Relaxed structures: P-3m1 Co2AlSi2(01-11) on P-4m2 Ga2AsP(100) [zincblende (110)]

2 cells of Co2AlSi2(01-11) on 2 of Ga2AsP(100), with [2-1-10] along [010]; the film is strained by +0.7% and −2.1% in the plane and +0.9% along its normal. The learned potential PET-MAD placed the film on the substrate, for up to three pairs of terminations. DFT then relaxed up to 6 Å on each side of the interface, with the rest of the substrate held and the rest of the film rigid, and the same atoms of each slab alone.

The interface (10 Al, 12 As, 20 Co, 24 Ga, 12 P and 20 Si atoms), relaxed in r2SCAN+rVV10:
98
Lattice="3.9122 0 0 0 11.1223 0 0 0 50.4" pbc="T T F"
As 0 0.17 7.449
As 0 5.731 7.449
Ga 1.956 4.547 8.184
Ga 1.956 10.108 8.184
Ga 0.007 1.435 9.571
Ga 0.007 6.996 9.571
P 1.962 2.784 9.718
P 1.962 8.345 9.718
As 0.004 0.038 11.61
As 0.004 5.599 11.61
Ga 1.96 4.15 11.668
Ga 1.96 9.711 11.668
Ga 0 1.439 13.596
P 1.956 2.781 13.596
Ga 0 7 13.596
P 1.956 8.342 13.596
As 0 0 15.552
Ga 1.956 4.122 15.552
As 0 5.561 15.552
Ga 1.956 9.683 15.552
Ga 0 1.439 17.508
P 1.956 2.781 17.508
Ga 0 7 17.508
P 1.956 8.342 17.508
As 0 0 19.464
Ga 1.956 4.122 19.464
As 0 5.561 19.464
Ga 1.956 9.683 19.464
Ga 0 1.439 21.42
P 1.956 2.781 21.42
Ga 0 7 21.42
P 1.956 8.342 21.42
As 0 0 23.376
Ga 1.956 4.122 23.376
As 0 5.561 23.376
Ga 1.956 9.683 23.376
P 1.925 2.755 25.283
P 1.99 8.316 25.282
Ga 3.896 1.429 25.356
Ga 0.019 6.991 25.355
Ga 1.863 4.08 27.206
Ga 2.053 9.642 27.206
As 0.126 0.002 27.341
As 3.792 5.563 27.339
P 2.385 2.773 29.086
P 1.539 8.334 29.088
Ga 1.034 0.646 29.554
Ga 2.896 6.207 29.555
Si 0.876 2.955 30.764
Si 3.054 8.516 30.762
Co 2.877 4.133 30.932
Co 1.053 9.694 30.931
Al 0.959 5.388 31.448
Al 2.972 10.949 31.448
Co 0.967 1.069 31.951
Co 2.964 6.63 31.95
Si 2.883 2.402 32.412
Si 1.047 7.964 32.412
Si 2.936 4.768 33.316
Si 0.995 10.329 33.316
Co 2.931 0.519 33.724
Co 1 6.08 33.724
Al 0.974 1.745 34.222
Al 2.957 7.306 34.222
Co 2.938 3.002 34.699
Co 0.994 8.563 34.699
Si 0.983 4.325 35.096
Si 2.949 9.886 35.096
Si 2.943 1.145 36.071
Si 0.987 6.706 36.071
Co 0.988 2.462 36.469
Co 2.944 8.023 36.469
Al 2.944 3.698 36.953
Al 0.988 9.259 36.953
Co 0.988 4.939 37.432
Co 2.944 10.501 37.432
Si 0.988 0.696 37.827
Si 2.944 6.257 37.827
Si 0.987 3.084 38.808
Si 2.943 8.645 38.808
Co 2.944 4.4 39.179
Co 0.988 9.961 39.179
Al 2.944 0.09 39.668
Al 0.988 5.651 39.668
Co 0.988 1.317 40.153
Co 2.944 6.878 40.153
Si 2.945 2.625 40.556
Si 0.989 8.186 40.556
Si 2.943 5.025 41.494
Si 0.987 10.586 41.494
Co 2.944 0.761 41.908
Co 0.988 6.322 41.908
Al 0.988 1.874 42.64
Al 2.944 7.435 42.64
Co 2.943 3.242 42.771
Co 0.987 8.803 42.771
Si 0.986 4.412 43.026
Si 2.942 9.973 43.026

The strained slab of P-3m1 Co2AlSi2(01-11) alone (10 Al, 20 Co and 20 Si atoms), relaxed in r2SCAN+rVV10:
50
Lattice="3.9122 0 0 0 11.1223 0 0 0 25.6" pbc="T T F"
Si 0.99 3.019 6.776
Si 2.946 8.58 6.776
Al 2.946 0.025 7.031
Co 2.946 4.208 7.003
Al 0.99 5.586 7.031
Co 0.99 9.77 7.003
Co 0.99 1.077 7.818
Co 2.946 6.638 7.818
Si 2.946 2.39 8.252
Si 0.99 7.952 8.252
Si 2.947 4.79 9.221
Si 0.991 10.351 9.221
Co 2.946 0.521 9.569
Co 0.99 6.082 9.569
Al 0.99 1.755 10.067
Al 2.946 7.317 10.067
Co 2.947 2.999 10.566
Co 0.991 8.56 10.566
Si 0.991 4.319 10.933
Si 2.947 9.881 10.933
Si 2.946 1.141 11.921
Si 0.99 6.702 11.921
Co 0.991 2.458 12.319
Co 2.947 8.019 12.319
Al 2.947 3.693 12.802
Al 0.991 9.255 12.802
Co 0.991 4.935 13.281
Co 2.947 10.496 13.281
Si 0.991 0.692 13.677
Si 2.947 6.253 13.677
Si 0.99 3.079 14.657
Si 2.946 8.64 14.657
Co 2.947 4.396 15.029
Co 0.991 9.957 15.029
Al 2.947 0.086 15.517
Al 0.991 5.647 15.517
Co 0.991 1.313 16.003
Co 2.947 6.874 16.003
Si 2.948 2.62 16.406
Si 0.992 8.181 16.406
Si 2.946 5.021 17.344
Si 0.99 10.582 17.344
Co 2.947 0.756 17.758
Co 0.991 6.318 17.758
Al 0.991 1.869 18.49
Al 2.947 7.43 18.49
Co 2.946 3.237 18.621
Co 0.99 8.798 18.621
Si 0.989 4.408 18.876
Si 2.945 9.969 18.876

The interface (10 Al, 12 As, 20 Co, 24 Ga, 12 P and 20 Si atoms), relaxed in r2SCAN+rVV10:
98
Lattice="3.9122 0 0 0 11.1223 0 0 0 50.4" pbc="T T F"
P 1.956 2.947 7.331
P 1.956 8.508 7.331
Ga 3.911 1.808 7.872
Ga 3.911 7.369 7.872
Ga 1.962 4.116 9.399
As 0.005 5.553 9.442
Ga 1.962 9.678 9.399
As 0.005 11.114 9.442
Ga 0.002 1.444 11.413
P 1.958 2.796 11.399
Ga 0.002 7.005 11.413
P 1.958 8.357 11.399
As 0 0 13.36
Ga 1.956 4.122 13.36
As 0 5.561 13.36
Ga 1.956 9.683 13.36
Ga 0 1.439 15.316
P 1.956 2.781 15.316
Ga 0 7 15.316
P 1.956 8.342 15.316
As 0 0 17.272
Ga 1.956 4.122 17.272
As 0 5.561 17.272
Ga 1.956 9.683 17.272
Ga 0 1.439 19.229
P 1.956 2.781 19.229
Ga 0 7 19.229
P 1.956 8.342 19.229
As 0 0 21.185
Ga 1.956 4.122 21.185
As 0 5.561 21.185
Ga 1.956 9.683 21.185
Ga 0 1.439 23.141
P 1.956 2.781 23.141
Ga 0 7 23.141
P 1.956 8.342 23.141
As 3.909 0.006 25.12
Ga 1.943 4.132 25.078
As 3.911 5.567 25.12
Ga 1.965 9.694 25.077
P 1.847 2.769 27.002
P 2.058 8.331 27.001
Ga 3.81 1.436 27.099
Ga 0.095 6.997 27.099
Ga 1.754 4.019 28.999
Ga 2.146 9.58 28.999
As 0.235 0.044 29.134
As 3.666 5.606 29.133
Si 2.801 2.778 30.904
Si 1.095 8.339 30.903
Co 0.857 1.56 30.978
Co 3.04 7.121 30.978
Al 2.868 0.28 31.455
Al 1.028 5.84 31.455
Co 2.924 4.646 32.101
Co 0.972 10.207 32.1
Si 0.93 3.322 32.458
Si 2.966 8.883 32.458
Si 0.944 0.943 33.407
Si 2.951 6.504 33.407
Co 0.971 5.212 33.799
Co 2.924 10.773 33.799
Al 2.916 3.975 34.314
Al 0.979 9.536 34.314
Co 0.958 2.717 34.76
Co 2.937 8.279 34.76
Si 2.912 1.394 35.171
Si 0.983 6.955 35.171
Si 0.968 4.568 36.145
Si 2.924 10.129 36.145
Co 2.926 3.251 36.543
Co 0.969 8.812 36.543
Al 0.97 2.016 37.026
Al 2.926 7.577 37.026
Co 2.926 0.774 37.505
Co 0.969 6.335 37.505
Si 2.925 5.017 37.901
Si 0.969 10.579 37.901
Si 2.925 2.63 38.881
Si 0.969 8.191 38.881
Co 0.969 1.314 39.252
Co 2.926 6.875 39.252
Al 2.926 0.062 39.741
Al 0.97 5.623 39.741
Co 2.926 4.396 40.226
Co 0.97 9.957 40.226
Si 0.97 3.089 40.629
Si 2.926 8.65 40.629
Si 0.968 0.689 41.567
Si 2.924 6.25 41.567
Co 0.969 4.953 41.981
Co 2.925 10.514 41.981
Al 2.925 3.84 42.713
Al 0.969 9.401 42.713
Co 0.969 2.472 42.845
Co 2.925 8.033 42.845
Si 2.924 1.302 43.099
Si 0.968 6.863 43.099
